Relaxed structures: amorphous Zn55Si28Sn17 oxide

A learned potential made each cell by melting and quenching, and DFT then relaxed it at 0 K.

A cell of the glass, with its volume free (O58Si11Sn7Zn22), relaxed in r2SCAN+rVV10:
98
Lattice="10.5354 0 0 0 10.5354 0 0 0 10.5354" pbc="T T T"
Zn 0.898 2.12 0.03
O 4.892 7.272 0.029
O 6.473 0.074 0.388
O 10.075 0.595 0.358
O 9.143 2.851 0.59
O 6.772 5.035 0.594
O 7.457 8.046 0.605
O 10.082 8.047 0.583
O 1.434 5.513 0.666
O 2.048 8.727 0.715
O 5.828 2.594 0.971
Zn 2.978 4.454 1.086
O 3.869 0.225 1.152
Sn 8.669 4.669 1.168
O 2.346 2.64 1.259
Zn 1.188 7.181 1.532
Si 8.761 7.969 1.517
Zn 5.37 6.333 1.591
Zn 9.307 1.422 2.029
Sn 5.7 0.85 2.08
O 8.862 6.429 2.142
Zn 2.961 9.239 2.306
O 4.348 4.814 2.445
O 8.934 9.092 2.719
O 7.558 1.183 3.059
Sn 2.386 1.86 3.053
O 0.329 2.131 3.138
O 8.393 4.009 3.088
O 6.225 6.92 3.182
O 3.883 7.948 3.299
O 5.93 9.603 3.303
O 4.46 1.65 3.415
O 1.052 7.823 3.358
O 2.147 5.686 3.451
Si 3.501 4.878 3.813
Zn 7.612 5.787 3.792
O 2.307 10.481 3.756
Si 5.358 8.139 3.862
Zn 7.716 9.885 4.028
Zn 10.246 3.684 4.079
Zn 10.262 8.977 4.164
Zn 7.498 2.773 4.303
O 2.837 3.432 4.298
O 10.383 5.576 4.516
Si 1.196 6.61 4.49
O 8.247 7.416 4.901
O 4.363 5.408 5.101
Zn 4.499 1.625 5.362
O 0.338 10.35 5.387
Si 1.973 10.403 5.422
O 5.569 8.107 5.494
O 8.201 5.031 5.582
Si 9.33 6.364 5.645
O 0.134 7.54 5.612
O 8.649 1.903 5.79
O 6.193 2.667 5.818
O 2.587 1.307 5.912
O 2.103 6.291 5.867
O 0.229 3.388 6.011
O 8.054 9.742 6.032
Zn 2.074 3.147 6.192
O 2.553 9.177 6.302
O 5.206 0.233 6.492
Si 3.502 5.745 6.481
Sn 7.046 0.862 6.662
Sn 7.163 7.688 6.682
Si 9.643 2.65 6.899
Zn 6.865 4.12 7.005
Zn 9.904 10.212 7.068
O 3.317 4.261 7.186
O 9.019 6.846 7.246
Zn 4.352 9.072 7.153
Zn 1.196 7.72 7.347
O 4.03 6.875 7.484
O 6.63 5.922 7.823
O 10.192 1.47 7.884
O 8.753 3.605 7.868
O 6.371 8.705 8.163
O 0.174 9.067 8.351
O 7.565 0.829 8.544
Zn 8.528 5.482 8.498
O 1.212 6.233 8.57
Zn 3.214 3.378 8.927
O 6.383 3.383 9.032
Zn 5.009 6.183 8.979
O 4.227 9.674 9.26
O 4.095 1.726 9.376
O 1.288 3.673 9.383
Zn 6.022 1.447 9.494
Zn 8.952 1.831 9.462
Si 0.795 5.231 9.707
O 1.906 0.513 9.773
O 9.676 5.315 10.03
Si 3.49 0.361 10.058
O 4.367 4.554 10.147
Sn 5.971 8.863 10.1
Sn 0.571 9.543 10.205
Si 5.837 3.835 10.482

A cell of the glass, with its volume free (O61Si12Sn7Zn23), relaxed in r2SCAN+rVV10:
103
Lattice="10.8925 0 0 0 10.8925 0 0 0 10.8925" pbc="T T T"
O 0.577 3.419 0.118
O 0.501 6.433 0.336
Sn 7.75 8.754 0.324
O 8.254 6.855 0.533
O 4.585 3.834 0.604
Si 5.749 4.961 0.791
O 3.193 8.188 0.81
Zn 1.033 10.509 0.847
O 4.964 1.108 1.022
O 7.22 4.396 1.102
Zn 3.416 2.324 1.228
Zn 9.742 5.844 1.296
Sn 4.353 10.142 1.504
Zn 1.853 7.021 1.62
O 0.457 8.676 1.634
O 5.88 8.754 1.551
O 7.823 1.724 1.71
O 5.262 6.156 1.745
Zn 0.247 2.795 1.836
O 0.041 0.849 1.989
O 8.831 9.484 2.046
O 2.571 10.731 2.03
O 9.91 4.21 2.266
Zn 9.107 0.516 2.487
Zn 5.955 1.504 2.62
Si 5.599 7.488 2.599
O 2.127 2.658 2.723
Sn 8.119 3.533 2.714
Si 10.137 8.689 2.703
O 9.727 7.105 2.956
O 2.466 5.858 3.157
Zn 1.554 0.79 3.341
O 6.265 3.151 3.424
O 4.206 7.86 3.409
O 5.083 10.791 3.405
O 6.85 7.344 3.541
O 9.146 2.137 4.033
Zn 2.156 4.081 3.963
O 10.561 9.291 4.116
Si 3.328 6.75 4.251
O 8.06 4.87 4.362
Sn 8.487 6.765 4.482
O 4.478 5.812 4.969
Si 4.86 10.778 5.028
O 8.272 0.017 5.097
Zn 6.562 3.903 5.094
O 1.212 0.551 5.211
O 2.279 7.25 5.347
Zn 0.47 8.084 5.331
O 3.439 10.088 5.433
O 4.968 1.422 5.537
Si 8.703 1.546 5.462
O 5.978 9.78 5.64
O 10.127 6.528 5.735
O 8.15 8.267 5.743
O 1.863 3.54 5.841
Si 7.549 9.747 5.964
O 7.498 2.35 6.218
Si 2.081 10.417 6.239
Si 4.962 5.75 6.547
Sn 0.878 2.016 6.631
O 9.833 1.549 6.657
O 5.67 4.278 6.682
O 1.295 9.134 6.793
O 9.833 4.221 7.057
O 5.859 6.933 7.147
Si 10.002 5.854 7.245
Sn 5.761 2.076 7.288
O 2.226 0.649 7.436
Zn 2.155 7.278 7.425
Zn 2.799 4.096 7.485
O 3.618 5.798 7.452
O 7.767 9.937 7.567
Zn 7.511 7.86 7.808
O 0.491 6.279 8.023
O 8.677 6.395 8.028
O 5.173 0.358 8.095
O 4.107 2.773 8.213
Sn 9.153 3.024 8.539
O 0.504 2.455 8.558
Zn 3.508 0.826 8.989
O 6.905 2.742 8.956
O 3.247 7.834 9.004
Zn 8.886 10.568 9.029
Zn 4.998 6.971 9.053
Zn 5.906 9.981 9.2
O 2.182 4.252 9.297
O 9.143 1.415 9.644
Zn 5.032 3.672 9.589
O 6.508 8.169 9.554
Si 1.491 2.877 9.842
O 9.385 4.506 9.826
Zn 0.436 5.209 9.77
Zn 7.927 5.761 9.838
O 9.333 8.974 9.932
O 5.883 5.466 10.06
O 1.428 9.481 10.1
Si 2.917 8.833 10.224
O 4.028 10.054 10.268
O 2.47 1.702 10.381
Zn 0 8.14 10.48
O 7.172 10.562 10.574
Zn 7.416 1.606 10.693

A cell of the glass, with its volume free (O58Si11Sn7Zn22), relaxed in r2SCAN+rVV10:
98
Lattice="10.7097 0 0 0 10.7097 0 0 0 10.7097" pbc="T T T"
O 1.279 10.292 0.111
Sn 0.073 1.397 0.328
O 9.547 3.157 0.311
Si 4.538 4.76 0.412
Sn 5.421 9.86 0.524
O 9.653 7.541 0.85
O 5.353 3.439 0.895
Si 0.246 6.513 0.99
O 3.801 0.445 1.09
O 6.363 0.892 1.072
O 7.137 9.034 1.118
O 9.657 0.071 1.227
O 1.448 7.533 1.286
Zn 7.61 7.255 1.361
Zn 0.168 9.211 1.376
O 1.394 2.138 1.512
O 3.72 5.437 1.647
Zn 7.913 0.04 1.916
Zn 9.057 4.094 1.926
Zn 3.138 7.257 1.969
O 4.549 8.701 1.959
Zn 4.855 1.928 2.123
O 0.083 5.352 2.164
O 8.009 5.628 2.285
Zn 1.962 1.436 3.21
O 6.204 7.099 3.213
Zn 3.139 4.692 3.348
O 0.636 9.334 3.255
O 3.458 2.78 3.409
Si 5.088 8.224 3.447
O 8.928 2.967 3.471
O 8.217 0.273 3.835
Si 0.365 5.254 3.829
O 5.875 1.796 3.859
O 3.633 7.665 3.976
O 0.194 1.149 4.12
O 1.8 5.919 4.055
Sn 7.981 6.492 4.083
O 0.647 3.671 4.174
Zn 2.201 9.003 4.322
Si 10.187 2.568 4.439
O 8.784 8.31 4.371
Sn 9.893 10.053 4.364
O 9.77 5.714 4.625
O 5.571 9.285 4.562
O 2.809 0.165 4.675
Zn 6.565 0.13 4.838
Zn 7.635 2.427 4.887
Sn 4.701 2.919 5.038
O 4.108 4.858 5.228
Zn 2.912 6.443 5.745
O 6.426 3.73 5.793
O 1.336 8.09 5.788
O 9.558 2.508 5.929
O 7.128 6.676 5.856
Zn 5.743 8.233 6.216
Si 2.862 0.505 6.269
Zn 5.621 5.538 6.423
Zn 8.723 8.077 6.352
O 9.756 9.903 6.361
O 6.68 1.166 6.459
O 3.606 2.003 6.469
O 1.389 0.622 6.943
O 4.309 7.295 7.005
O 3.875 10.217 7.1
Si 0.871 7.515 7.203
O 7.192 9.048 7.2
Zn 0.067 2.566 7.441
Zn 6.786 2.924 7.54
O 1.799 6.236 7.489
O 10.006 7.191 7.52
Zn 5.556 0.331 7.763
O 1.759 3.439 7.874
Sn 0.016 10.274 8.049
O 6.24 5.048 8.2
Zn 3.401 8.59 8.169
O 1.271 8.704 8.339
O 9.946 4.069 8.453
Sn 3.397 2.792 8.643
O 5.246 2.105 8.724
Zn 1.059 4.974 8.748
Si 7.503 9.019 8.784
O 10.402 1.239 9.04
O 9.091 9.286 9.083
O 7.772 2.711 9.18
O 7.306 7.434 9.304
O 6.347 10.023 9.359
O 2.641 1.202 9.491
Si 6.756 5.867 9.452
Zn 9.624 7.242 9.474
Si 8.913 3.775 9.62
O 3.552 4.375 9.877
O 3.74 9.441 9.983
O 8.145 5.193 10.052
O 0.281 5.896 10.216
Zn 6.349 2.24 10.391
Si 2.818 0.016 10.555
O 5.641 5.926 10.646

A cell of the glass, with its volume free (O61Si12Sn7Zn23), relaxed in r2SCAN+rVV10:
103
Lattice="10.8985 0 0 0 10.8985 0 0 0 10.8985" pbc="T T T"
Zn 7.509 0.258 0.066
Zn 0.934 10.31 0.071
O 2.443 3.574 0.398
Sn 4.611 3.839 0.431
O 1.297 6.682 0.56
O 6.677 7.016 0.578
O 7.805 9.339 0.59
Si 7.983 3.284 0.7
O 4.376 8.656 0.66
Zn 3.113 7.247 0.94
Si 10.757 7.36 0.909
O 0.199 1.163 0.984
O 0.002 8.994 1.007
O 7.68 1.791 1.3
Zn 3.856 0.348 1.447
O 4.549 2.206 1.514
Sn 6.217 8.784 1.816
O 8.368 4.335 1.855
Zn 7.003 5.658 1.868
O 5.146 5.012 2.011
Zn 1.533 3.635 2.06
O 5.588 10.614 2.121
O 9.935 7.13 2.305
Zn 6.138 1.551 2.403
Zn 9.493 9.164 2.521
O 3.001 6.483 2.744
O 2.521 10.784 2.799
O 0.504 4.87 2.945
Zn 0.642 0.789 3.008
Zn 9.599 5.342 3.08
Si 4.518 6.083 3.071
O 5.475 7.397 3.095
O 7.698 8.881 3.23
O 1.704 2.398 3.479
O 10.185 10.538 3.716
O 7.535 5.628 3.874
O 6.185 3.132 3.958
Zn 1.522 6.011 4.049
Si 3.231 0.011 4.239
O 4.602 0.947 4.212
O 4.644 5.283 4.444
Zn 7.326 7.531 4.486
Si 7.214 4.244 4.693
O 3.494 9.399 4.832
O 8.649 3.505 4.906
Si 5.311 2.173 5.025
O 1.213 7.787 4.99
Zn 9.189 10.21 5.244
O 2.269 0.735 5.34
Sn 2.073 2.883 5.379
O 10.117 5.609 5.377
O 2.215 4.892 5.606
Si 2.521 8.444 5.706
O 6.609 1.578 5.762
O 4.187 2.938 5.864
O 0.112 3.007 5.946
Si 9.82 4.097 5.892
O 6.14 7.351 6.029
Zn 10.357 7.42 6.032
O 8.687 8.413 5.971
O 6.641 4.623 6.188
Sn 4.844 5.866 6.247
O 3.311 7.237 6.466
O 6.401 10.149 6.83
O 8.756 0.435 6.868
Si 7.134 0.665 6.967
O 1.986 9.432 6.966
Zn 1.742 5.967 7.15
Zn 2.559 0.473 7.233
O 2.169 2.345 7.424
Sn 7.034 8.389 7.435
O 9.393 4.098 7.488
Zn 7.748 4.931 7.819
O 0.536 7.424 7.754
Zn 0.366 3.258 8.042
O 4.638 5.18 8.038
Zn 3.428 3.685 8.055
O 4.152 0.196 8.288
O 6.597 1.513 8.285
Si 1.322 8.717 8.338
Zn 9.583 10.515 8.461
O 1.667 4.684 8.562
O 7.3 6.546 8.689
O 8.379 9.009 8.763
O 5.48 8.339 8.884
O 0.439 9.906 8.986
Si 5.204 1.211 9.073
O 2.56 8.38 9.332
O 0.486 2.007 9.497
O 4.347 2.549 9.516
Zn 5.272 6.469 9.476
Sn 4.152 9.563 9.772
O 9.183 0.632 10.042
O 5.616 0.2 10.286
Zn 2.282 1.913 10.285
Zn 1.902 5.275 10.314
Sn 8.098 7.731 10.265
Si 10.224 1.741 10.612
O 3.949 5.653 10.611
O 9.813 6.875 10.558
O 2.774 0.046 10.689
O 9.369 3.125 10.735
O 6.652 3.843 10.798

A cell of the glass, with its volume free (O58Si11Sn7Zn22), relaxed in r2SCAN+rVV10:
98
Lattice="10.6349 0 0 0 10.6349 0 0 0 10.6349" pbc="T T T"
O 5.557 3.448 0.107
Zn 2.803 8.561 0.219
O 9.762 0.133 0.351
Sn 1.268 5.857 0.527
O 7.126 0.365 0.598
O 5.11 6.473 0.738
Zn 8.833 5.017 0.826
Zn 5.84 1.763 0.945
Zn 0.924 0.395 1.033
O 2.589 4.464 0.956
O 3.854 1.358 1.188
O 9.259 3.023 1.189
O 1.187 7.844 1.19
O 6.71 8.576 1.234
Zn 5.533 4.75 1.62
Si 5.416 7.716 1.748
O 4.09 8.678 1.692
O 1.026 2.112 1.961
Sn 8.338 10.222 1.958
Zn 2.842 2.871 2.136
O 7.441 5.051 2.069
O 0.049 5.501 2.234
Si 10.137 2.406 2.415
O 9.559 8.725 2.37
Si 0.518 8.524 2.503
O 6.636 2.038 2.666
O 1.319 9.936 2.81
O 9.535 0.946 2.908
O 4.464 3.813 2.983
Zn 3.428 9.834 3.113
Zn 7.789 3.504 3.206
O 5.851 7.208 3.225
O 9.846 3.347 3.732
Zn 7.42 6.196 3.675
O 7.229 10.391 3.742
Si 10.584 6.047 3.755
O 0.802 7.506 3.762
Si 6.192 1.046 3.866
O 4.681 0.475 4.006
O 2.39 3.171 4.244
Zn 10.629 0.012 4.365
Si 3.721 4.108 4.396
O 9.143 6.438 4.387
O 6.751 4.504 4.554
O 3.492 8.588 4.602
O 3.462 5.654 4.655
Zn 4.779 7.089 4.791
O 0.813 5.333 4.917
O 6.537 1.955 5.184
Zn 2.226 7.119 5.222
Sn 0.651 3.354 5.28
O 9.629 9.378 5.351
O 0.484 1.402 5.543
Si 6.278 3.503 5.701
Zn 4.498 9.841 5.675
Zn 7.932 10.141 5.698
O 4.564 3.428 5.75
Zn 9.552 7.616 6.034
O 6.243 9.296 6.348
O 5.44 6.733 6.49
O 3.278 0.154 6.826
O 8.348 1.181 6.767
O 10.405 3.874 7.014
O 2.393 7.721 7.011
O 2.106 3.043 7.095
O 6.953 3.949 7.068
Zn 10.254 1.044 7.247
O 7.889 7.448 7.236
Si 6.308 7.862 7.171
Sn 3.775 1.977 7.303
Zn 1.885 9.487 7.37
O 10.388 6.889 7.644
O 5.716 1.732 7.804
Si 7.294 1.263 7.998
O 0.275 10.086 8.045
Zn 1.578 6.46 8.148
Si 0.853 3.461 8.159
O 7.513 10.408 8.593
O 4.588 4.751 8.655
O 5.77 7.975 8.762
Sn 8.879 6.684 8.88
O 0.22 2.211 8.967
Sn 6.417 3.95 8.972
O 1.524 4.648 9.048
O 7.758 2.36 9.147
O 3.372 1.951 9.311
Zn 9.705 9.66 9.35
Zn 4.532 6.542 9.416
O 7.647 5.339 9.654
O 2.595 6.914 9.873
O 8.466 8.343 9.912
O 4.778 10.325 9.89
Zn 3.448 3.892 9.972
Sn 6.589 9.399 10.011
Zn 9.352 1.939 10.197
O 10.107 5.895 10.327
Si 3.597 0.677 10.355
O 2.253 10.381 10.449

A cell of the glass, with its volume free (O61Si12Sn7Zn23), relaxed in r2SCAN+rVV10:
103
Lattice="10.7657 0 0 0 10.7657 0 0 0 10.7657" pbc="T T T"
Zn 3.421 3.571 0.248
Zn 6.782 3.064 0.402
O 7.196 6.248 0.548
O 10.654 9.379 0.574
O 7.532 9.871 0.636
O 1.438 3.543 0.688
Zn 7.409 8.068 0.735
O 2.394 8.63 0.763
O 1.04 6.05 0.994
Si 4.591 0.786 1.169
O 4.179 5.046 1.249
O 10.123 1.443 1.345
Zn 9.165 10.53 1.303
O 5.962 1.584 1.419
O 3.402 1.881 1.398
Sn 2.899 6.688 1.353
Sn 1.345 1.647 1.452
Si 1.12 9.208 1.616
O 9.835 4.525 1.664
O 4.619 7.8 1.698
O 7.44 3.492 2.16
Zn 7.852 5.373 2.162
Zn 9.2 2.735 2.342
O 4.461 10.384 2.261
O 1.518 10.619 2.361
Sn 0.794 4.852 2.682
O 8.222 7.411 2.713
O 0.868 8.187 2.854
Si 4.536 8.924 2.902
O 2.552 5.802 3.205
Zn 6.501 2.126 3.29
O 1.158 2.904 3.259
O 9.353 9.996 3.263
Zn 9.864 8.028 3.404
O 6.27 6.023 3.455
Zn 4.484 5.177 3.57
O 6.029 8.782 3.611
Si 6.976 7.414 3.796
O 3.312 8.705 3.881
O 8.712 1.755 4.07
O 10.522 5.876 4.128
O 5.431 3.587 4.363
Zn 1.882 10.02 4.354
Si 9.426 0.309 4.465
O 5.853 0.799 4.632
O 2.818 0.865 4.852
Zn 2.335 7.152 4.853
O 0.176 0.633 4.983
Zn 6.8 9.955 5.105
O 4.147 6.503 5.184
Sn 1.409 2.252 5.284
O 7.539 7.741 5.268
O 7.837 4.324 5.414
O 10.687 3.674 5.587
Sn 4.443 1.682 5.725
O 3.167 3.309 5.697
Si 6.283 4.021 5.691
Si 0.055 5.326 5.666
O 8.559 10.412 5.681
Zn 8.934 2.8 5.801
O 1.427 8.706 5.83
O 1.574 5.639 6.054
Zn 7.917 6.193 6.326
O 5.94 5.369 6.586
Si 4.717 6.449 6.647
O 5.949 2.8 6.716
O 9.79 5.986 6.711
O 5.3 7.847 7.234
Zn 2.326 4.125 7.3
O 8.785 1.902 7.414
O 1.461 2.274 7.404
Si 1.143 8.91 7.4
O 4.292 0.798 7.511
Zn 8.849 10.394 7.582
O 3.662 5.824 7.744
O 10.304 8.946 7.808
O 7.639 7.043 8.212
O 7.046 9.691 8.192
O 1.719 10.212 8.171
Zn 9.767 7.188 8.28
O 1.71 7.625 8.264
Si 6.459 8.186 8.359
Sn 2.701 1.233 8.615
Zn 5.6 2.844 8.616
Si 2.536 6.368 8.815
Si 8.824 1.965 9.018
O 1.576 5.068 9.03
O 3.741 2.895 9.246
O 9.393 0.465 9.364
O 7.226 1.855 9.569
Zn 7.847 5.459 9.607
O 9.494 3.277 9.702
O 6.259 4.348 9.739
Zn 0.312 10.387 9.716
O 9.654 6.045 9.761
O 5.762 8.041 9.826
Zn 6.682 10.723 9.909
O 3.449 6.752 10.101
O 1.642 0.934 10.299
O 4.634 0.055 10.446
Sn 0.054 4.648 10.468
Zn 4.171 8.905 10.594
Zn 5.381 5.908 10.665
